Relaxed crystal structures

TaVMn2Sb2 (P-4m2), relaxed in r2SCAN:
{"group": "P-4m2", "cell": {"a": 4.287, "c": 6.062}, "sites": [["Ta", "1a", 0, 0, 0], ["V", "1c", 0.5, 0.5, 0.5], ["Sb", "1b", 0.5, 0.5, 0], ["Sb", "1d", 0, 0, 0.5], ["Mn", "2g", 0, 0.5, 0.2525]]}

Ta2VMnFe2Sb3 (P3m1), relaxed in r2SCAN:
{"group": "P3m1", "cell": {"a": 4.186, "c": 10.384}, "sites": [["V", "1a", 0, 0, 0], ["Ta", "1c", "2/3", "1/3", 0.3288], ["Ta", "1b", "1/3", "2/3", 0.6566], ["Fe", "1a", 0, 0, 0.2486], ["Fe", "1c", "2/3", "1/3", 0.5764], ["Mn", "1b", "1/3", "2/3", 0.9167], ["Sb", "1a", 0, 0, 0.4938], ["Sb", "1c", "2/3", "1/3", 0.8259], ["Sb", "1b", "1/3", "2/3", 0.1638]]}

TaVFe2SnSb (P-4m2), relaxed in r2SCAN:
{"group": "P-4m2", "cell": {"a": 4.211, "c": 5.934}, "sites": [["Ta", "1a", 0, 0, 0], ["V", "1c", 0.5, 0.5, 0.5], ["Sb", "1b", 0.5, 0.5, 0], ["Sn", "1d", 0, 0, 0.5], ["Fe", "2g", 0, 0.5, 0.2498]]}

Ta2VFe4Al (P4/mmm), relaxed in r2SCAN:
{"group": "P4/mmm", "cell": {"a": 4.189, "c": 5.977}, "sites": [["Al", "1a", 0, 0, 0], ["V", "1d", 0.5, 0.5, 0.5], ["Ta", "1c", 0.5, 0.5, 0], ["Ta", "1b", 0, 0, 0.5], ["Fe", "4i", 0, 0.5, 0.2544]]}

Ta2VFe2CoSb3 (P3m1), relaxed in r2SCAN:
{"group": "P3m1", "cell": {"a": 4.174, "c": 10.128}, "sites": [["V", "1a", 0, 0, 0], ["Ta", "1c", "2/3", "1/3", 0.3265], ["Ta", "1b", "1/3", "2/3", 0.6636], ["Fe", "1a", 0, 0, 0.2415], ["Fe", "1c", "2/3", "1/3", 0.5798], ["Co", "1b", "1/3", "2/3", 0.9088], ["Sb", "1a", 0, 0, 0.4952], ["Sb", "1c", "2/3", "1/3", 0.8356], ["Sb", "1b", "1/3", "2/3", 0.157]]}

TaVFe4 (F-43m), relaxed in r2SCAN:
{"group": "F-43m", "cell": {"a": 6.761}, "sites": [["Ta", "4a", 0, 0, 0], ["V", "4c", 0.25, 0.25, 0.25], ["Fe", "16e", 0.6248, 0.6248, 0.6248]]}

ScTa3V2Fe12 (I-4m2), relaxed in r2SCAN:
{"group": "I-4m2", "cell": {"a": 4.82, "c": 20.524}, "sites": [["Sc", "2a", 0, 0, 0], ["V", "4e", 0, 0, 0.3308], ["Ta", "4f", 0, 0.5, 0.0893], ["Ta", "2d", 0, 0.5, 0.75], ["Fe", "8i", 0.2479, 0, 0.4572], ["Fe", "8i", 0.2527, 0, 0.1263], ["Fe", "8i", 0.2504, 0, 0.7908]]}

YTaVFe3 (R3m), relaxed in PBEsol:
{"group": "R3m", "cell": {"a": 5.031, "c": 11.599}, "sites": [["V", "3a", 0, 0, 0], ["Y", "3a", 0, 0, 0.3826], ["Ta", "3a", 0, 0, 0.6364], ["Fe", "9b", 0.5005, 0.4995, 0.5043]]}

TaVMn4 (F-43m), relaxed in r2SCAN:
{"group": "F-43m", "cell": {"a": 6.872}, "sites": [["Ta", "4a", 0, 0, 0], ["V", "4c", 0.25, 0.25, 0.25], ["Mn", "16e", 0.624, 0.624, 0.624]]}

YTa3V2Fe12 (I-4m2), relaxed in r2SCAN:
{"group": "I-4m2", "cell": {"a": 4.874, "c": 20.797}, "sites": [["Y", "2a", 0, 0, 0], ["Ta", "4e", 0, 0, 0.3318], ["V", "4f", 0, 0.5, 0.0885], ["Ta", "2d", 0, 0.5, 0.75], ["Fe", "8i", 0.2432, 0, 0.4559], ["Fe", "8i", 0.2534, 0, 0.1279], ["Fe", "8i", 0.2501, 0, 0.7911]]}

Lu2Ta5V3Fe20 (I-4m2), relaxed in r2SCAN:
{"group": "I-4m2", "cell": {"a": 4.875, "c": 34.543}, "sites": [["V", "2a", 0, 0, 0], ["Lu", "4f", 0, 0.5, 0.0513], ["V", "4e", 0, 0, 0.3969], ["Ta", "4f", 0, 0.5, 0.6513], ["Ta", "4e", 0, 0, 0.2014], ["Ta", "2c", 0, 0.5, 0.25], ["Fe", "8i", 0.252, 0, 0.4744], ["Fe", "8i", 0.2541, 0, 0.0772], ["Fe", "8i", 0.2478, 0, 0.8728], ["Fe", "8i", 0.2495, 0, 0.6758], ["Fe", "8i", 0.2503, 0, 0.2749]]}

Lu2Ta5V3Fe20 (I-4m2), relaxed in PBEsol:
{"group": "I-4m2", "cell": {"a": 4.746, "c": 33.496}, "sites": [["V", "2a", 0, 0, 0], ["V", "4f", 0, 0.5, 0.0443], ["Lu", "4e", 0, 0, 0.4035], ["Ta", "4f", 0, 0.5, 0.6504], ["Ta", "4e", 0, 0, 0.2006], ["Ta", "2c", 0, 0.5, 0.25], ["Fe", "8i", 0.2583, 0, 0.4777], ["Fe", "8i", 0.2426, 0, 0.072], ["Fe", "8i", 0.2451, 0, 0.8754], ["Fe", "8i", 0.2521, 0, 0.6751], ["Fe", "8i", 0.2502, 0, 0.2751]]}
